Relaxed surfaces of Bi3O3S (R-3)

Miller indices refer to the conventional cell with roughly a = 6.9 Å, c = 20.5 Å. A slab's termination, or an adsorbate's site, needn't be the most stable one. Unless it was free, the lattice is the bulk crystal's, which may come from another functional.

A (11-23) slab (24 Bi, 24 O and 8 S atoms), relaxed in r2SCAN+rVV10:
56
Lattice="7.8189 0 0 2.9835 11.4483 0 0 0 25.8765" pbc="T T F"
O 7.676 2.715 7.248
O 8.091 5.845 8.019
O 9.061 9.984 8.09
Bi 7.679 8.206 8.17
Bi 6.735 4.287 8.32
Bi 5.492 0.506 8.352
S 5.957 10.681 8.443
S 4.854 6.983 8.465
Bi 1.311 1.922 8.576
Bi 2.479 5.603 8.668
Bi 3.398 9.338 8.875
O 9.662 7.593 9.106
O 7.609 0.6 9.229
O 8.295 3.629 9.674
O 7.369 8.408 10.274
O 5.217 0.378 10.456
O 6.131 4.656 10.961
Bi 6.345 10.401 11.138
Bi 4.687 2.954 11.22
S 2.888 5.378 11.265
Bi 5.553 6.851 11.33
Bi 7.245 0.11 11.44
S 1.952 1.509 11.461
Bi 9.139 7.999 11.575
Bi 8.044 3.926 11.86
O 6.633 2.194 11.991
O 7.596 6.614 12.313
O 8.249 9.818 12.538
O 4.405 3.185 13.338
O 5.059 6.39 13.564
O 6.022 10.809 13.885
Bi 4.61 9.078 14.017
Bi 3.515 5.004 14.301
S 7.719 0.046 14.416
Bi 2.426 1.445 14.437
Bi 7.102 6.152 14.547
S 9.766 7.625 14.611
Bi 6.309 2.602 14.739
Bi 7.967 10.05 14.656
O 6.523 8.347 14.916
O 4.454 1.177 15.421
O 5.285 4.596 15.603
O 4.359 9.374 16.202
O 2.061 0.955 16.647
O 2.993 5.41 16.771
Bi 1.438 3.665 17.002
Bi 2.357 7.401 17.209
Bi 3.525 11.082 17.301
S 6.697 2.322 17.433
S 7.801 6.021 17.411
Bi 4.179 1.049 17.524
Bi 5.919 8.716 17.557
Bi 4.975 4.798 17.706
O 3.593 3.02 17.787
O 4.563 7.158 17.858
O 4.978 10.289 18.628

A (01-12) slab (18 Bi, 18 O and 6 S atoms), relaxed in r2SCAN+rVV10 with the first 18 atoms held:
42
Lattice="6.8305 0 0 0 7.8189 0 0 0 29.483" pbc="T T F"
O 2.355 2.254 12.037
Bi 4.393 3.179 12.029
Bi 5.581 7.307 12.338
O 0.798 0.09 12.882
S 0 4.777 13.004
O 5.274 1.556 13.231
Bi 2.228 6.452 13.801
Bi 1.187 2.087 13.898
O 4.972 6.983 14.468
S 3.415 3.762 14.695
O 2.617 0.63 14.817
Bi 4.665 1.232 15.361
Bi 5.852 5.36 15.67
O 1.06 6.286 15.662
Bi 0.978 0.195 17.136
O 5.77 7.089 17.145
Bi 2.165 4.323 17.446
O 4.213 4.926 17.99
Bi 2.122 2.623 7.334
O 4.019 3.155 7.955
O 1.448 4.47 7.989
S 3.404 7.795 7.996
Bi 5.463 1.759 8.715
Bi 4.543 5.434 8.898
O 1.471 2.134 9.315
S 6.704 6.827 9.748
O 5.907 3.624 9.897
Bi 1.093 4.352 10.073
Bi 2.401 0.53 10.429
O 4.46 1.456 10.567
S 3.39 1.843 18.119
O 1.798 6.314 18.438
Bi 5.604 3.328 18.901
Bi 4.602 6.891 19.012
O 1.483 3.942 19.572
S 6.784 0.848 19.74
O 5.988 5.435 19.993
Bi 1.244 5.951 20.523
O 4.362 3.372 20.711
Bi 2.373 2.515 20.864
Bi 4.224 5.195 21.879
O 2.24 4.25 22.127

A (10-14) slab (36 Bi, 36 O and 12 S atoms), relaxed in r2SCAN+rVV10:
84
Lattice="10.3822 0 0 0 13.6609 0 0 0 25.5345" pbc="T T F"
Bi 8.618 2.697 7.392
Bi 8.626 9.484 7.365
O 5.212 5.679 7.479
O 7.961 4.869 7.646
O 7.783 11.657 7.615
Bi 4.647 1.144 8.206
Bi 4.644 7.562 8.254
S 2.372 13.615 8.268
S 2.134 6.935 8.371
Bi 9.727 12.358 8.446
Bi 9.833 5.521 8.539
O 9.15 0.807 8.813
O 7.026 2.588 8.838
O 9.256 7.672 8.8
O 7.195 9.376 8.979
Bi 6.244 4.8 9.071
Bi 6.432 11.412 9.38
S 3.794 3.256 9.46
Bi 0.91 9.126 9.536
Bi 0.787 2.322 9.556
S 3.56 10.317 9.589
O 5.533 0.14 9.8
O 8.425 12.106 10.192
O 8.703 5.485 10.352
O 0.629 11.628 10.404
Bi 7.646 1.234 10.49
O 0.836 4.43 10.471
Bi 7.883 7.99 10.547
Bi 2.533 12.491 10.844
O 9.504 2.421 10.971
Bi 2.492 5.671 11.012
O 9.569 9.225 11.064
O 1.827 1.521 11.447
O 1.834 8.299 11.44
Bi 9.348 4.351 11.993
Bi 3.811 9.058 12.008
S 6.687 10.263 12.022
Bi 9.34 11.279 11.957
Bi 3.814 2.202 12.088
S 6.762 3.435 12.178
O 3.296 4.172 12.542
O 3.192 11.001 12.632
O 1.301 6.005 12.823
O 1.198 12.833 12.913
S 8.113 13.57 13.277
Bi 0.679 1.142 13.367
S 8.189 6.742 13.433
Bi 0.682 7.948 13.447
Bi 5.536 5.727 13.498
Bi 5.528 12.654 13.462
O 2.666 1.824 14.008
O 2.66 8.706 14.014
O 5.306 7.78 14.39
Bi 2.001 11.335 14.443
O 5.372 0.924 14.484
Bi 1.96 4.514 14.611
Bi 6.992 9.015 14.907
Bi 7.23 2.11 14.965
O 3.657 12.575 14.984
O 3.865 5.377 15.051
O 6.173 11.52 15.102
O 6.451 4.9 15.263
O 9.343 3.204 15.655
Bi 3.707 1.022 15.899
S 0.934 6.689 15.866
Bi 3.584 7.879 15.918
S 0.7 0.088 15.995
Bi 8.443 5.593 16.074
Bi 8.632 12.205 16.383
O 7.68 7.629 16.476
O 7.85 0.757 16.616
O 5.725 2.537 16.642
O 5.62 9.333 16.654
Bi 5.042 11.485 16.916
Bi 5.149 4.648 17.009
S 2.359 10.071 17.084
Bi 10.229 2.201 17.248
S 2.121 3.39 17.186
Bi 10.232 9.443 17.201
O 7.093 5.348 17.84
O 6.915 12.137 17.809
O 9.664 11.326 17.975
Bi 6.258 0.648 18.063
Bi 6.25 7.521 18.09

A (31-42) slab (42 Bi, 42 O and 14 S atoms), relaxed in r2SCAN+rVV10:
98
Lattice="7.8189 0 0 3.7038 21.5429 0 0 0 26.5157" pbc="T T F"
O 3.039 7.474 7.379
Bi 4.989 7.872 7.994
Bi 3.273 4.452 8.246
S 2.821 1.763 8.288
Bi 4.404 17.148 8.335
O 4.059 19.287 8.423
O 5.198 5.902 8.543
O 6.402 17.913 8.586
S 3.693 13.971 8.745
Bi 6.105 20.133 8.777
O 6.199 1.08 8.995
O 9.327 9.85 8.969
Bi 3.251 11.289 9.046
Bi 1.786 7.739 9.1
Bi 10.278 20.352 9.472
Bi 8.16 2.124 9.618
O 3.79 8.391 9.725
S 9.602 17.268 9.678
O 4.462 3.827 10.003
Bi 7.548 11.088 9.998
O 4.251 21.506 9.972
Bi 9.238 14.525 10.075
O 7.054 13.21 10.234
Bi 4.618 1.651 10.339
O 9.521 12.079 10.261
Bi 6.172 5.207 10.41
S 6.743 8.109 10.444
O 4.798 16.826 10.391
Bi 6.801 17.722 10.941
Bi 5.399 14.065 11.15
O 6.57 2.656 11.282
S 4.621 11.159 11.296
O 11.034 19.527 11.421
O 4.639 6.029 11.639
O 2.229 7.36 11.641
Bi 2.56 5.038 11.69
O 6.876 15.629 11.7
Bi 4.374 8.227 11.794
S 1.885 2.18 11.878
Bi 3.233 17.377 11.904
Bi 5.05 20.687 11.977
O 7.94 10.907 12.082
Bi 2.076 11.728 12.717
O 5.332 18.314 12.67
O 7.481 0.181 13.048
S 7.801 5.422 12.979
Bi 8.448 8.117 12.973
O 6.209 13.432 13.203
Bi 9.153 20.81 13.228
Bi 7.205 2.329 13.288
O 2.33 9.707 13.313
O 5.173 1.415 13.468
Bi 7.91 15.022 13.542
S 8.557 17.717 13.537
O 3.207 4.824 13.846
Bi 6.464 11.411 13.799
O 8.418 12.231 14.433
Bi 3.489 2.452 14.538
Bi 5.306 5.762 14.612
S 6.654 20.959 14.638
Bi 4.165 14.911 14.722
O 1.663 7.51 14.816
Bi 5.979 18.101 14.825
O 6.311 15.778 14.875
O 3.9 17.11 14.876
O 5.324 3.612 15.095
S 3.918 11.98 15.22
O 9.788 20.482 15.234
Bi 3.14 9.074 15.366
Bi 1.739 5.416 15.574
O 3.741 6.313 16.124
S 9.615 15.03 16.072
Bi 10.186 17.932 16.106
Bi 3.921 21.488 16.177
O 9.304 9.929 16.282
O 6.837 11.059 16.254
Bi 7.12 8.614 16.441
O 4.288 1.632 16.544
Bi 8.81 12.05 16.518
O 4.077 19.311 16.513
S 6.756 5.871 16.838
O 4.749 14.747 16.791
Bi 8.198 21.014 16.897
Bi 6.08 2.786 17.043
Bi 6.753 15.4 17.416
O 6.455 0.516 17.521
Bi 5.288 11.849 17.47
O 7.031 13.289 17.547
Bi 2.434 3.006 17.739
S 4.847 9.167 17.77
O 2.137 5.226 17.929
O 3.341 17.237 17.973
O 4.48 3.852 18.093
Bi 4.135 5.991 18.18
S 5.718 21.376 18.227
Bi 5.266 18.687 18.27
Bi 3.55 15.267 18.522
O 5.5 15.665 19.137

A (21-34) slab (36 Bi, 36 O and 12 S atoms), relaxed in r2SCAN+rVV10:
84
Lattice="7.8189 0 0 -1.8519 17.0582 0 0 0 26.7344" pbc="T T F"
Bi 1.52 15.06 7.759
O 2.102 13.009 7.939
O 3.229 16.167 7.93
S 1.914 0.791 8.031
Bi 4.52 2.215 7.98
O -0.144 8.123 8.046
Bi 5.356 16.397 8.056
O 6.009 3.84 8.17
S 2.956 4.418 8.542
O 6.612 1.265 8.576
Bi 0.33 2.989 8.752
Bi 5.395 5.709 8.82
O -0.005 11.148 9.022
Bi 2.216 11.313 9.094
Bi 1.256 7.123 9.303
Bi 6.683 9.438 9.349
O -0.253 5.706 9.67
O 1.047 15.102 9.826
Bi -0.452 13.292 10.049
O 4.339 1.972 10.064
S 4.753 12.113 10.229
O 0.41 8.658 10.594
S 5.715 15.784 10.567
Bi 2.486 0.288 10.843
O 5.199 5.183 10.839
O 1.581 12.443 10.765
Bi 3.233 14.353 10.832
Bi 6.145 1.227 11.266
Bi 3.349 3.63 11.406
Bi 7.244 4.82 11.748
O 2.651 16.864 11.651
S 1.893 6.199 12.053
Bi 4.618 7.628 12.107
O 6.05 9.315 12.13
O -0.496 13.287 12.179
O 5.24 2.896 12.514
O 6.588 6.715 12.72
S 2.975 9.91 12.77
Bi 0.192 8.548 12.88
Bi 5.379 11.316 12.95
O 0.192 16.442 13.017
Bi 1.318 12.381 13.15
Bi -1.318 14.97 13.584
O -0.192 10.908 13.717
Bi 2.44 16.034 13.784
Bi 1.66 1.744 13.855
S 6.695 0.383 13.965
O 3.083 3.578 14.014
O 4.43 7.397 14.22
O 3.621 0.977 14.604
Bi 5.053 2.665 14.627
O 0.496 14.063 14.556
S -0.042 4.094 14.681
Bi 2.427 5.473 14.986
O 5.168 10.486 15.084
Bi 6.322 6.663 15.328
Bi 3.526 9.066 15.469
O 4.472 5.109 15.895
Bi -0.635 10.005 15.892
Bi 4.586 12.998 15.902
O -1.581 14.907 15.969
O 1.441 1.635 16.14
S 2.104 11.567 16.167
S 3.066 15.238 16.505
O 5.331 8.32 16.67
Bi 0.452 14.058 16.685
O -1.047 12.249 16.908
O 2.105 4.587 17.065
Bi 2.987 0.855 17.385
Bi 0.596 3.17 17.431
Bi 5.603 16.038 17.64
O 0.005 16.203 17.712
Bi 4.276 4.583 17.914
Bi 1.522 7.303 17.982
S 6.714 5.875 18.192
O 3.059 9.027 18.158
O 3.662 6.452 18.565
O 1.996 2.169 18.689
S -0.062 9.501 18.704
Bi 2.463 10.954 18.678
Bi 5.151 8.077 18.755
O 4.59 11.183 18.804
O 5.717 14.341 18.795
Bi 6.299 12.29 18.976

A (10-10) slab (36 Bi, 36 O and 12 S atoms), relaxed in r2SCAN+rVV10:
84
Lattice="6.8305 0 0 0 20.2546 0 0 0 25.1947" pbc="T T F"
O 1.613 0.619 7.393
O 4.64 5.846 7.619
Bi 4.596 1.687 7.733
Bi 4.424 7.953 7.721
S 0.025 10.023 7.743
Bi 2.42 11.987 7.747
S 6.771 3.416 7.777
Bi 2.139 18.913 7.808
O 4.672 12.601 7.859
O 2.626 14.228 7.983
Bi 4.647 14.769 8.017
O 4.058 19.628 8.145
Bi 2.552 5.143 8.215
O 2.46 7.393 8.314
Bi 1.208 1.606 9.224
O 0.963 12.733 9.176
O 5.947 0.783 9.286
Bi 5.852 11.643 9.457
Bi 5.6 18.88 9.457
Bi 5.615 5.071 9.618
O 5.296 7.618 9.595
S 3.245 10.298 9.586
Bi 1.138 14.936 9.554
S 3.435 16.742 9.567
O 1.405 19.403 9.736
Bi 0.997 8.284 9.75
O 0.724 6.046 9.889
O 5.496 14.238 9.914
O 4.63 19.427 11.221
O 1.929 14.233 11.367
Bi 2.242 5.28 11.478
O 2.508 7.571 11.527
Bi 4.45 1.545 11.599
S 0.012 3.412 11.702
Bi 4.622 8.158 11.681
S 0.013 16.852 11.657
Bi 2.343 18.752 11.733
Bi 2.2 11.894 11.83
Bi 4.574 15.015 11.758
O 4.805 6.01 11.877
O 2.534 0.62 12.07
O 4.102 12.853 12.152
O 6.144 14.153 13.043
O 0.881 6.132 13.124
O 5.44 0.742 13.318
Bi 5.671 11.991 13.437
Bi 1.215 15.112 13.364
S 3.403 3.339 13.493
Bi 1.072 8.254 13.462
S 3.402 10.154 13.538
Bi 5.624 18.848 13.514
Bi 5.795 5.207 13.596
Bi 1.173 1.471 13.717
O 0.907 19.435 13.667
O 1.487 12.773 13.828
O 5.615 7.579 13.974
O 2.691 0.705 15.306
O 4.749 12.769 15.28
Bi 2.418 18.722 15.444
O 2.01 7.604 15.459
Bi 4.631 1.681 15.577
S 6.811 10.264 15.628
Bi 2.277 12.07 15.641
S 0.171 16.708 15.609
O 4.95 19.388 15.599
Bi 4.646 8.126 15.738
Bi 4.394 15.363 15.738
O 4.299 5.968 15.909
Bi 2.207 5.145 15.971
O 2.453 14.273 16.019
O 0.955 19.613 16.881
Bi 0.863 1.609 16.98
O 6.187 7.378 17.05
Bi 5.599 12.238 17.177
O 0.789 12.778 17.212
O 5.574 14.405 17.335
S 3.475 3.336 17.417
Bi 1.276 8.093 17.387
Bi 0.995 15.019 17.448
Bi 5.65 5.065 17.462
S 3.39 16.983 17.451
Bi 5.822 19.053 17.474
O 5.605 0.906 17.576
O 1.802 6.133 17.802

A (10-12) slab (42 Bi, 42 O and 14 S atoms), relaxed in r2SCAN+rVV10 with the first 32 atoms held:
98
Lattice="6.8305 0 0 0 23.4566 0 0 0 26.4129" pbc="T T F"
S 0 12.733 11.498
O 1.06 15.789 11.489
O 5.77 17.476 11.518
S 0 20.532 11.51
O 1.557 8.267 11.998
O 0.798 0.516 12.115
Bi 5.643 7.426 12.133
Bi 4.665 3.237 12.338
Bi 5.852 15.342 12.3
Bi 4.393 11.098 12.411
Bi 5.581 23.203 12.372
O 2.617 2.467 12.595
Bi 4.602 19.015 12.577
O 1.859 18.173 12.712
S 3.415 5.909 13.201
O 4.476 8.964 13.192
O 2.355 10.651 13.221
S 3.415 13.707 13.212
O 4.972 1.443 13.701
Bi 2.228 0.601 13.835
O 4.213 17.149 13.817
Bi 2.437 8.517 14.002
Bi 1.25 19.869 14.04
Bi 0.978 4.274 14.113
Bi 2.165 16.379 14.075
Bi 1.187 12.19 14.28
O 6.032 19.099 14.298
O 5.274 11.349 14.415
O 1.06 2.14 14.895
O 5.77 3.827 14.924
S 0 6.883 14.915
S 0 22.541 14.903
Bi 0.993 7.963 7.483
O 5.4 15.225 7.694
Bi 0.713 16.048 7.712
Bi 1.175 0.384 7.767
O 5.964 23.244 7.859
S 6.775 2.778 8.231
O 5.898 7.698 8.224
S 0.009 10.843 8.22
O 1.243 6.053 8.32
O 0.768 14.193 8.832
O 1.156 21.933 8.837
Bi 5.865 21.295 8.914
Bi 4.577 1.332 8.993
Bi 6.034 5.441 9.034
Bi 5.703 13.242 8.989
Bi 4.709 16.753 9.07
Bi 4.717 9.266 9.204
O 2.583 16.115 9.215
O 1.928 8.471 9.285
O 2.173 0.829 9.668
S 3.457 3.904 9.939
S 3.396 19.597 9.897
O 4.599 22.617 10.014
O 4.234 7.393 10.42
O 4.911 15.082 10.413
Bi 2.213 6.528 10.546
Bi 2.247 14.302 10.471
Bi 1.313 10.088 10.682
Bi 1.049 17.898 10.665
Bi 2.471 21.921 10.66
Bi 1.218 2.408 10.839
O 6.037 9.292 10.91
O 5.253 1.527 11.013
O 1.577 18.089 15.4
O 0.793 10.324 15.503
Bi 5.612 17.207 15.574
Bi 5.781 1.717 15.748
Bi 5.517 9.528 15.731
Bi 4.36 21.152 15.752
Bi 4.584 5.314 15.942
Bi 4.617 13.088 15.867
O 1.92 4.534 16
O 2.596 12.223 15.993
O 2.232 20.456 16.398
S 3.435 0.019 16.516
S 3.373 15.711 16.474
O 4.657 18.787 16.745
O 4.902 11.145 17.128
O 4.247 3.501 17.198
Bi 2.114 10.35 17.208
Bi 2.122 2.863 17.343
Bi 1.128 6.374 17.424
Bi 0.796 14.174 17.379
Bi 2.254 18.284 17.42
Bi 0.966 21.777 17.499
O 6.062 5.422 17.581
O 5.674 21.14 17.576
O 5.588 13.563 18.093
S 6.822 8.773 18.193
O 0.932 11.918 18.189
S 0.056 16.837 18.182
Bi 5.656 19.232 18.646
O 0.866 19.828 18.554
Bi 6.118 3.568 18.701
O 1.431 4.39 18.719
Bi 5.838 11.653 18.93

A (20-25) slab (30 Bi, 30 O and 10 S atoms), relaxed in r2SCAN+rVV10 with the first 28 atoms held:
70
Lattice="6.8305 0 0 -3.4152 16.7192 0 0 0 27.1415" pbc="T T F"
O -0.798 9.354 11.322
O 1.06 15.879 11.253
Bi 2.165 6.625 11.377
S 0 12.839 11.573
Bi 1.187 2.479 12.007
Bi -0.978 15.516 12.105
O 5.274 1.656 12.227
O 1.557 8.448 12.526
Bi 4.393 11.306 12.648
Bi -1.187 7.624 12.745
S 3.415 13.983 13.179
O 0.798 0.749 13.431
Bi 4.665 3.478 13.376
O 2.355 10.944 13.499
O 4.476 9.263 13.642
O 2.617 2.739 13.71
Bi 5.581 0.01 13.766
S 3.415 6.224 13.962
Bi 1.187 12.583 14.396
Bi 2.437 8.901 14.494
O -1.557 11.759 14.616
O 4.972 1.832 14.914
Bi 0.978 4.691 15.036
Bi 2.228 1.009 15.134
S 0 7.368 15.568
O 0.798 10.853 15.82
Bi -2.165 13.582 15.765
O 5.77 4.329 15.888
O -1.416 14.912 7.544
Bi 0.746 15.789 7.472
Bi 0.942 7.623 8.095
S 0.04 10.602 8.512
O -1.019 7.518 8.767
O 0.773 14.02 8.751
Bi -2.077 16.641 8.782
O 2.599 15.96 8.934
Bi -1.155 13.192 8.971
O 1.169 5.853 9.168
S -0.018 2.665 9.381
Bi 4.712 9.1 9.616
O 1.882 8.352 9.831
Bi -0.81 5.102 9.867
Bi 4.468 1.327 10.222
O -1.885 15.028 10.237
Bi 2.226 14.338 10.371
S 3.405 3.854 10.913
Bi 1.238 10.154 10.937
O 2.261 0.775 11.062
O 4.179 7.484 11.101
O 2.652 12.723 16.041
O 1.154 2.713 16.079
Bi -1.238 10.053 16.205
S 3.426 16.353 16.228
Bi 4.604 5.869 16.77
Bi 5.777 2.161 16.92
O 1.885 5.179 16.905
O -1.882 11.855 17.311
Bi 0.81 15.105 17.274
Bi 2.119 11.108 17.525
S 3.433 0.823 17.76
O -1.169 14.355 17.973
O 4.231 4.247 18.207
Bi 1.155 7.016 18.171
Bi 2.077 3.567 18.36
O -0.773 6.188 18.39
O 1.019 12.689 18.374
S -0.04 9.605 18.629
Bi -0.942 12.584 19.046
O 1.416 5.296 19.598
Bi -0.746 4.418 19.67

A (0001) slab (12 Bi, 12 O and 4 S atoms), relaxed in r2SCAN+rVV10:
28
Lattice="6.8305 0 0 -3.4152 5.9153 0 0 0 27.9397" pbc="T T F"
S 0 0 7.3
Bi 2.157 0.166 9.005
Bi 5.608 1.785 9.005
Bi 2.481 3.964 9.005
O 0.805 1.601 9.893
O -2.431 4.418 9.893
O 1.627 5.812 9.893
O 2.634 0.274 11.296
O 5.276 2.144 11.296
O 2.335 3.497 11.296
Bi 4.642 0.151 12.089
Bi 1.225 1.82 12.089
Bi 4.378 3.944 12.089
S 3.415 1.972 13.955
S 0 3.944 13.985
Bi -0.963 1.971 15.851
Bi 2.19 4.096 15.851
Bi -1.227 5.764 15.851
O 1.08 2.418 16.644
O -1.861 3.771 16.644
O 0.781 5.642 16.644
O 1.789 0.104 18.046
O 5.846 1.497 18.046
O 2.611 4.315 18.046
Bi 0.935 1.951 18.935
Bi -2.193 4.13 18.935
Bi 1.258 5.749 18.935
S 0 0 20.64

A (11-26) slab (30 Bi, 30 O and 10 S atoms), relaxed in r2SCAN+rVV10:
70
Lattice="10.3822 0 0 -4.4938 10.944 0 0 0 26.4477" pbc="T T F"
O 3.945 6.644 7.324
S 2.222 0.815 7.385
Bi 4.951 0.137 7.77
Bi 3.231 3.268 7.839
O 5.047 2.269 7.935
Bi 2.042 7.178 8.017
O 2.158 9.226 8
Bi 5.202 6.582 9.04
O 6.625 0.584 9.246
Bi 3.837 10.274 9.157
O 4.575 4.6 9.325
Bi 6.963 2.915 9.394
S 9.493 1.838 9.709
S -2.212 5.536 9.676
O -0.424 10.756 9.683
O 2.636 2.842 9.824
O 3.296 7.391 9.761
Bi 1.902 0.645 10.14
Bi 0.428 4.638 10.187
O 0.739 6.816 10.298
Bi -1.278 8.362 10.357
Bi 4.031 3.765 11.341
Bi 5.254 0.303 11.491
O 2.224 4.981 11.558
Bi 2.362 7.174 11.72
O 0.137 9.189 11.844
S 3.61 9.99 11.774
O 3.272 1.108 11.935
S 5.127 6.326 12.014
O -0.44 4.322 12.082
Bi 7.866 5.234 12.347
O -1.874 7.38 12.267
Bi 6.442 9.072 12.437
O 0.575 0.383 12.581
Bi 9.179 1.678 12.567
Bi -0.501 8.28 13.881
O -2.28 9.575 13.866
Bi 2.236 0.886 14.011
Bi 0.811 4.724 14.1
O 0.169 2.578 14.181
S 3.55 3.632 14.434
O -1.264 5.636 14.366
O 5.406 8.85 14.512
O 8.541 0.769 14.603
Bi 6.316 2.784 14.728
S 0.574 10.912 14.674
O 6.454 4.977 14.89
Bi 3.423 9.655 14.957
Bi 4.646 6.193 15.107
Bi -0.426 1.596 16.091
O 7.939 3.142 16.15
Bi -2.132 5.32 16.261
Bi -3.607 9.313 16.307
O 6.042 7.116 16.623
O 5.382 2.567 16.687
S -0.816 8.119 16.739
S 0.507 4.421 16.771
O 4.608 10.146 16.765
O 4.103 5.358 17.122
Bi 1.715 7.043 17.054
O 2.053 9.374 17.202
Bi 0.347 10.627 17.291
Bi 3.475 3.376 17.408
O 6.519 0.732 18.448
Bi 6.636 2.78 18.431
O 3.63 7.688 18.513
Bi 5.447 6.69 18.609
Bi 3.727 9.821 18.678
O 4.733 3.313 19.124
S 6.455 9.143 19.063

A (21-34) slab (36 Bi, 36 O and 12 S atoms), relaxed in r2SCAN+rVV10 with the first 33 atoms held:
84
Lattice="7.8189 0 0 -1.8519 17.0582 0 0 0 27.2889" pbc="T T F"
O -0.402 7.8 11.321
O 3.385 14.404 11.734
O 6.597 1.265 11.757
Bi 0.235 2.961 11.878
S 2.925 4.447 11.873
Bi 5.455 5.847 12.088
O 0.296 10.853 12.113
Bi 6.492 9.428 12.548
Bi 1.327 6.983 12.551
O -0.296 5.558 12.987
Bi 2.364 10.563 13.012
S 4.894 11.963 13.227
Bi -0.235 13.45 13.222
O 1.222 15.145 13.342
O 4.434 2.006 13.366
O 0.402 8.61 13.779
O 1.762 12.529 13.803
Bi 3.219 14.225 13.923
S 5.909 15.711 13.918
Bi 2.471 0.053 14.133
O 5.131 5.059 14.158
Bi 6.162 1.189 14.596
Bi 3.508 3.634 14.594
O 2.688 16.822 15.032
Bi 7.199 4.769 15.057
S 1.91 6.169 15.272
Bi 4.6 7.655 15.267
O 6.057 9.351 15.387
O -0.402 13.27 15.411
O 5.237 2.816 15.824
O 6.597 6.735 15.848
Bi 0.235 8.431 15.968
S 2.925 9.917 15.963
O 7.357 2.325 7.388
S 0.896 16.201 7.77
Bi 5.638 0.87 8.02
O 0.429 5.517 8.028
Bi 1.448 1.253 8.481
Bi 6.75 4.052 8.454
O 7.482 0.203 9.033
Bi 2.217 5.041 9.139
Bi -0.155 7.888 9.196
O 2.552 13.569 9.234
S 4.909 6.512 9.324
O 1.209 9.579 9.397
O 0.547 3.569 9.852
S 5.846 10.161 9.933
O 1.689 6.871 10.029
Bi 3.535 8.64 10.023
Bi 0.639 11.455 10.026
Bi 1.624 15.263 10.121
O 3.251 16.686 10.067
Bi 4.126 12.844 10.454
O 2.65 11.41 10.982
Bi 5.232 16.384 10.984
S 1.866 0.802 11.146
Bi 4.609 2.156 11.113
O 6.054 3.85 11.321
Bi 5.511 11.405 16.13
O 0.365 16.319 16.178
Bi 1.345 12.358 16.709
Bi -1.304 14.964 16.769
Bi 1.376 1.906 17.115
O 3.054 3.634 17.109
O -0.316 10.993 17.071
Bi 2.364 16.261 17.115
S 6.803 0.41 17.162
O 4.346 7.454 17.387
O 3.632 1.066 17.8
S -0.006 4.103 17.84
Bi 2.512 5.51 17.942
O 0.556 14.107 17.857
Bi 4.98 2.821 17.954
O 5.088 10.532 18.211
Bi 6.032 6.724 18.623
O 4.518 5.096 18.687
Bi 3.523 9.173 18.674
Bi 4.711 13.185 19.009
Bi -0.748 9.968 19.071
O 6.166 14.862 19.142
S 1.873 11.59 19.282
O -1.274 12.233 19.719
O 5.202 8.307 19.809
Bi 0.089 13.806 19.898

A (02-21) slab (24 Bi, 24 O and 8 S atoms), relaxed in r2SCAN+rVV10 with the first 22 atoms held:
56
Lattice="6.8305 0 0 -3.4152 13.6463 0 0 0 25.3903" pbc="T T F"
Bi 1.187 1.192 10.631
S 3.415 3.044 10.742
O 1.06 5.746 10.694
Bi -0.978 4.891 11.049
Bi 0.978 7.901 11.415
S 3.415 9.748 11.721
O -1.06 7.046 11.769
Bi -1.187 11.599 11.833
O 2.617 0.185 12.028
Bi 4.665 0.947 12.307
O 1.557 12.341 12.253
Bi 2.165 4.594 13.083
O 1.859 6.846 13.137
O 4.213 5.356 13.362
Bi 4.602 7.588 13.557
O -2.355 12.141 13.621
S 0 9.44 13.669
Bi 2.437 11.287 13.975
Bi 0.978 0.65 14.342
S 3.415 2.497 14.648
O 2.355 13.442 14.696
Bi 5.643 4.349 14.76
O 4.673 7.416 7.248
Bi -1.353 5.512 7.384
Bi 1.479 8.742 7.363
O 0.515 6.365 7.688
S 3.471 10.383 7.887
Bi -0.427 11.155 8.09
O 1.183 12.697 8.077
Bi 4.202 1.088 8.503
Bi 1.976 5.303 8.845
S 0.045 3.385 8.904
O 2.259 0.553 8.991
O 2.394 7.623 9.138
Bi 4.472 8.264 9.18
O 4.861 5.81 9.425
Bi 2.255 11.813 10.061
O 5.253 0.496 10.244
O -2.721 12.688 10.681
O -0.695 6.499 14.709
O 1.577 5.045 15.147
Bi 1.16 7.374 15.329
O -1.446 13.377 15.965
Bi -1.057 10.923 16.21
O 1.021 11.564 16.252
O 4.572 4.988 16.399
Bi 4.854 0.238 16.545
S -0.045 2.156 16.486
Bi 2.628 4.453 16.888
O 2.232 6.491 17.313
Bi 3.842 8.032 17.301
S -0.056 8.805 17.504
O 2.9 12.823 17.702
Bi 1.353 0.029 18.007
Bi 1.936 10.445 18.027
O -1.258 11.772 18.143
